Relaxed structures: amorphous Fe55Co25Hf20

A learned potential made each cell by melting and quenching, and DFT then relaxed it at 0 K.

A cell of the glass, with its volume free (Co24Fe54Hf20), relaxed in r2SCAN:
98
Lattice="10.9909 0 0 0 10.9909 0 0 0 10.9909" pbc="T T T"
Hf 4.209 9.712 0.004
Hf 4.939 1.776 0.099
Fe 7.55 2.125 0.14
Co 2.866 7.34 0.119
Fe 10.095 2.244 0.216
Fe 2.873 3.231 0.3
Fe 5.139 6.973 0.652
Co 10.687 10.572 0.805
Fe 10.094 8.283 0.922
Fe 0.789 4.022 1.021
Fe 6.702 10.927 1.023
Hf 1.874 0.912 1.057
Fe 10.04 5.671 1.134
Fe 6.007 4.256 1.288
Hf 7.65 6.507 1.507
Fe 1.559 9.133 1.669
Fe 8.765 0.897 1.903
Fe 8.63 3.536 1.859
Fe 1.102 6.736 1.909
Hf 3.337 5.298 1.957
Co 5.977 8.825 2.034
Fe 8.354 9.311 2.064
Co 4.729 10.967 2.334
Fe 3.605 8.1 2.39
Fe 10.834 2.074 2.503
Fe 3.93 2.237 2.505
Fe 6.537 2.168 2.601
Co 1.852 3.329 3.025
Fe 10.436 4.553 3.09
Fe 5.469 6.527 3.053
Hf 10.573 10.349 3.299
Hf 9.884 7.259 3.568
Fe 8.884 2.214 3.902
Fe 7.278 7.941 3.886
Hf 7.154 10.841 3.879
Fe 1.571 8.195 4.007
Hf 2.77 10.57 3.96
Fe 1.123 5.834 4.204
Hf 5.003 4.087 4.271
Hf 8.001 4.823 4.311
Co 0.926 1.216 4.41
Fe 4.889 8.854 4.397
Co 4.953 1.096 4.553
Fe 3.486 6.742 4.739
Fe 2.927 2.242 4.903
Co 9.051 9.385 5.028
Co 2.738 4.503 5.204
Fe 6.871 2.402 5.277
Hf 0.132 3.327 5.292
Fe 5.848 6.587 5.402
Co 9.125 0.713 5.713
Co 10.231 5.57 5.781
Fe 0.345 10.519 5.841
Co 8.17 6.913 5.866
Fe 2.345 8.994 6.195
Hf 6.869 9.104 6.328
Co 4.585 10.539 6.285
Co 6.542 4.568 6.428
Hf 10.695 8.045 6.495
Fe 4.669 2.48 6.629
Co 8.776 2.892 6.623
Fe 1.492 5.752 6.744
Fe 2.52 0.671 6.797
Fe 4.354 8.004 6.857
Fe 6.8 0.852 7.036
Fe 2.155 3.215 7.247
Fe 0.172 1.488 7.434
Hf 4.229 5.246 7.354
Fe 10.942 4.004 7.802
Fe 6.363 6.912 7.799
Hf 8.571 5.187 7.898
Hf 9.094 10.512 7.984
Fe 0.952 10.053 8.057
Co 8.491 7.864 8.171
Fe 4.678 0.817 8.384
Co 10.86 6.416 8.409
Fe 1.937 7.74 8.448
Fe 3.349 9.726 8.377
Co 5.663 9.517 8.482
Hf 6.416 3.162 8.687
Fe 9.162 2.28 8.941
Fe 3.698 2.98 8.982
Co 2.467 0.829 9.332
Fe 4.492 7.382 9.329
Fe 6.77 0.397 9.502
Co 10.401 8.811 9.477
Hf 2.022 5.178 9.579
Fe 0.054 0.54 9.705
Co 1.029 2.718 9.651
Co 10.446 4.545 10.01
Fe 6.669 5.991 9.951
Fe 9.146 6.686 10.136
Fe 4.578 4.896 10.333
Co 1.588 9.563 10.325
Hf 7.258 8.708 10.358
Fe 8.238 4.347 10.63
Co 0.581 7.028 10.633
Fe 8.798 10.964 10.643

A cell of the glass, with its volume free (Co26Fe56Hf20), relaxed in r2SCAN:
102
Lattice="11.111 0 0 0 11.111 0 0 0 11.111" pbc="T T T"
Co 9.863 3.611 0.015
Fe 10.823 5.757 0.027
Fe 0.622 1.983 0.614
Fe 3.209 3.921 0.58
Fe 4.482 0.641 0.711
Fe 7.555 3.496 0.775
Fe 9.989 7.798 0.781
Co 5.784 7.294 0.901
Co 1.718 6.306 1.027
Fe 3.334 8.366 1.093
Co 6.732 1.406 1.345
Fe 0.957 8.892 1.392
Co 8.62 10.411 1.702
Fe 10.987 0.146 1.751
Fe 2.767 1.908 1.783
Fe 5.146 3.242 1.82
Hf 5.913 9.723 1.962
Fe 9.502 2.257 2.091
Co 6.615 5.338 2.073
Fe 8.113 7.859 2.201
Hf 0.829 4.1 2.269
Hf 9.028 5.218 2.427
Hf 4.013 5.796 2.402
Fe 11.097 6.747 2.71
Hf 2.577 10.63 2.764
Fe 4.863 1.226 3.136
Fe 2.063 7.762 3.131
Fe 7.305 0.371 3.282
Fe 4.229 8.333 3.264
Hf 10.462 9.273 3.34
Fe 0.692 1.702 3.489
Hf 7.237 2.995 3.622
Fe 3.198 3.274 3.702
Fe 9.478 0.76 4.019
Hf 6.386 7.024 4.072
Fe 1.986 5.55 4.218
Co 9.791 3.251 4.253
Co 5.393 4.569 4.418
Fe 9.261 7.222 4.431
Fe 7.901 9.412 4.384
Fe 10.677 5.347 4.71
Co 2.467 9.442 4.82
Hf 5.136 10.132 4.893
Co 0.455 10.885 4.958
Fe 1.139 3.522 5.139
Fe 0.703 7.541 5.183
Co 4.962 2.266 5.275
Co 8.195 5.156 5.301
Co 6.901 0.877 5.397
Hf 3.479 7.285 5.649
Hf 2.642 1.162 5.663
Co 10.746 1.914 5.853
Co 7.787 7.555 6.139
Hf 3.672 4.25 6.342
Fe 8.927 0.475 6.405
Co 5.89 5.863 6.488
Co 9.921 3.98 6.617
Hf 10.035 9.063 6.575
Fe 1.277 5.491 6.666
Co 7.29 9.887 6.701
Hf 6.931 3.199 6.83
Co 1.645 9.694 6.799
Fe 10.101 6.43 6.938
Fe 5.589 8.082 7.055
Fe 5.33 0.739 7.162
Fe 3.931 9.873 7.153
Fe 0.117 0.331 7.388
Fe 1.183 7.655 7.692
Fe 7.909 5.603 7.789
Co 3.857 2.313 7.938
Hf 1.152 2.978 7.958
Co 3.636 6.418 8.128
Fe 9.614 2.091 8.235
Fe 2.362 0.373 8.335
Fe 7.933 8.026 8.332
Fe 7.403 0.89 8.398
Co 5.713 4.877 8.656
Fe 6.114 9.724 8.691
Fe 9.177 10.391 8.75
Co 10.206 4.788 8.896
Co 0.575 9.666 8.891
Fe 3.192 8.606 8.991
Fe 1.339 5.819 9.117
Fe 3.432 4.28 9.235
Fe 8.115 3.557 9.301
Fe 10.126 7.634 9.284
Co 4.412 0.182 9.376
Fe 5.759 7.168 9.379
Fe 0.19 0.946 9.663
Hf 5.653 2.528 10.023
Co 2.735 2.033 10.149
Fe 1.219 7.919 10.418
Fe 1.13 3.941 10.504
Fe 6.491 0.015 10.608
Hf 8.091 5.926 10.561
Fe 3.598 6.469 10.628
Hf 7.82 8.93 10.749
Fe 4.894 9.171 10.65
Hf 8.872 1.173 10.816
Fe 10.474 9.918 10.883
Hf 2.162 10.625 10.881
Fe 5.516 5.012 11.108

A cell of the glass, with its volume free (Co24Fe54Hf20), relaxed in r2SCAN:
98
Lattice="10.98 0 0 0 10.98 0 0 0 10.98" pbc="T T T"
Fe 3.347 2.027 0.012
Fe 8.432 1.242 0.296
Fe 4.459 6.746 0.394
Fe 1.156 2.462 0.726
Hf 6.836 8.289 0.713
Fe 8.996 9.851 0.9
Co 10.72 0.441 1.056
Hf 0.684 6.647 1.054
Fe 6.874 5.595 1.229
Fe 6.723 10.939 1.242
Co 9.893 2.815 1.282
Co 1.144 9.286 1.37
Fe 5.058 4.171 1.577
Fe 9.183 5.114 1.794
Fe 4.879 1.363 1.863
Fe 3.086 8.169 1.88
Fe 7.258 2.724 1.963
Hf 2.407 0.314 2.051
Fe 9.605 7.875 2.137
Fe 0.617 4.365 2.294
Co 2.991 5.84 2.32
Co 5.302 6.737 2.646
Fe 8.928 0.919 2.692
Hf 2.856 3.167 2.869
Fe 0.342 1.956 3.007
Hf 5.002 9.531 3
Fe 7.941 9.566 3.033
Fe 7.574 7.166 3.307
Co 1.1 7.607 3.408
Co 6.523 0.519 3.504
Co 9.478 3.379 3.468
Fe 7.2 4.724 3.634
Hf 10.891 10.183 3.61
Fe 5.376 2.735 3.805
Co 4.478 4.918 3.997
Hf 10.187 5.883 3.992
Co 2.425 9.572 3.961
Co 4.047 0.866 4.163
Fe 3.576 7.419 4.342
Fe 7.694 2.295 4.424
Fe 1.984 5.475 4.464
Co 1.856 1.221 4.685
Fe 9.442 8.285 4.68
Fe 8.444 0.002 4.964
Fe 0.696 3.564 5.053
Fe 5.755 6.521 5.097
Fe 10.296 1.59 5.297
Co 3.188 3.299 5.506
Hf 6.804 8.982 5.47
Fe 8.932 4.039 5.621
Fe 8.009 6.363 5.572
Fe 3.897 9.799 5.673
Co 6.105 0.643 5.777
Hf 1.229 7.821 5.952
Hf 6.131 3.805 6.082
Fe 3.74 5.555 6.222
Fe 10.114 10.043 6.258
Fe 1.459 10.714 6.349
Fe 3.85 1.137 6.519
Co 10.556 5.771 6.46
Fe 8.228 1.814 6.698
Fe 4.528 7.793 6.781
Co 1.565 2.078 7.022
Co 9.386 7.957 7.046
Fe 1.652 4.803 7.145
Fe 8.059 10.399 7.566
Fe 10.508 0.787 7.828
Hf 10.335 3.444 7.803
Co 5.568 5.82 7.836
Fe 5.423 10.018 7.784
Fe 6.911 7.991 7.9
Fe 5.987 1.371 7.957
Hf 8.392 5.732 8.003
Hf 3.895 3.469 8.17
Hf 2.846 9.252 8.189
Co 0.062 9.294 8.291
Co 6.88 3.626 8.478
Fe 3.267 6.345 8.628
Co 3.727 0.908 8.864
Hf 0.368 6.567 8.932
Fe 8.248 1.662 8.975
Fe 1.496 2.832 9.274
Fe 5.011 7.996 9.334
Fe 8.763 8.388 9.325
Co 9.571 10.713 9.734
Fe 7.08 10.41 9.827
Fe 6.915 6.444 9.921
Hf 1.357 0.171 10.002
Fe 5.296 4.843 10.045
Co 10.378 2.009 10.061
Hf 5.895 2.092 10.515
Hf 8.384 3.975 10.517
Fe 2.387 8.055 10.459
Co 10.932 4.487 10.602
Fe 10.82 8.788 10.562
Hf 4.362 10.2 10.835
Hf 2.642 4.689 10.891
Fe 9.131 6.702 10.963

A cell of the glass, with its volume free (Co26Fe56Hf20), relaxed in r2SCAN:
102
Lattice="11.1019 0 0 0 11.1019 0 0 0 11.1019" pbc="T T T"
Hf 3.777 0.118 0.086
Co 9.002 9.034 0.085
Fe 5.129 8.67 0.306
Fe 6.026 3.841 0.373
Fe 10.509 4.389 0.434
Co 5.77 6.26 0.478
Fe 10.458 1.516 0.557
Co 1.846 9.248 0.625
Fe 3.328 7.165 0.74
Fe 6.06 1.406 0.771
Co 3.649 2.726 1.07
Fe 8.489 5.845 1.1
Fe 10.826 10.284 1.062
Fe 8.461 0.253 1.191
Hf 10.722 7.475 1.466
Co 1.588 0.76 1.558
Hf 1.636 4.986 1.581
Fe 7.396 7.914 1.554
Hf 8.379 3.017 1.704
Fe 4.3 4.983 1.875
Hf 6.279 10.259 2.158
Fe 3.543 9.549 2.297
Fe 0.326 2.782 2.39
Co 6.704 5.318 2.52
Co 4.108 0.822 2.624
Fe 5.572 2.875 2.557
Fe 2.037 7.616 2.577
Co 10.128 4.738 2.842
Fe 8.88 9.354 2.77
Hf 5.021 7.357 3.12
Fe 1.432 10.096 3.137
Hf 10.177 0.57 3.304
Fe 3.097 3.282 3.297
Fe 7.467 1.265 3.566
Co 10.903 8.688 3.845
Fe 1.898 1.35 3.922
Fe 0.469 6.355 3.946
Hf 8.74 6.648 3.873
Fe 2.816 5.698 3.954
Fe 7.108 3.769 4.209
Fe 4.927 4.642 4.225
Fe 4.92 10.069 4.27
Fe 9.344 3.004 4.373
Co 1.064 3.975 4.366
Fe 7.058 8.631 4.403
Hf 4.844 1.843 4.897
Co 3.01 10.797 5.014
Co 6.466 6.278 5.143
Hf 2.501 8.254 5.056
Co 9.072 9.411 5.286
Co 6.92 10.837 5.293
Fe 0.168 2.063 5.438
Fe 10.336 4.899 5.519
Co 9.099 0.686 5.696
Co 3.13 3.627 5.841
Co 4.154 6.186 5.856
Fe 10.684 7.625 5.922
Hf 0.5 10.42 5.87
Co 7.195 2.26 6.007
Fe 5.187 8.521 5.995
Fe 8.028 4.764 6.104
Hf 1.64 5.736 6.527
Fe 2.394 1.375 6.642
Fe 5.705 4.304 6.584
Fe 8.146 7.225 6.608
Fe 5.055 0.039 6.74
Fe 9.297 2.943 6.876
Co 7.191 9.234 7.072
Co 2.892 9.942 7.229
Fe 0.592 3.402 7.333
Fe 10.493 0.958 7.556
Fe 4.764 2.369 7.559
Fe 5.785 6.793 7.592
Fe 3.381 7.58 7.637
Fe 1.065 8.359 7.734
Hf 7.709 0.554 7.976
Hf 10.243 5.882 7.992
Hf 9.618 9.211 8.027
Fe 3.671 5.022 8.127
Fe 7.833 5.359 8.297
Fe 7.06 3.081 8.502
Co 3.453 0.573 8.66
Fe 2.471 2.792 8.694
Hf 5.236 9.488 8.73
Fe 5.734 4.958 9.278
Co 5.737 0.905 9.394
Hf 9.916 2.841 9.411
Hf 1.025 0.227 9.565
Co 0.904 4.39 9.604
Fe 2.729 9.087 9.587
Fe 4.473 7.006 9.695
Hf 1.662 6.683 9.794
Hf 7.387 7.486 9.796
Fe 9.525 0.022 9.994
Fe 4.485 2.705 9.965
Fe 0.007 8.794 10.157
Co 8.008 4.531 10.417
Fe 9.961 6.402 10.382
Co 7.824 1.826 10.474
Fe 3.556 4.796 10.644
Co 7.042 10.348 10.593
Fe 1.525 2.652 11.092
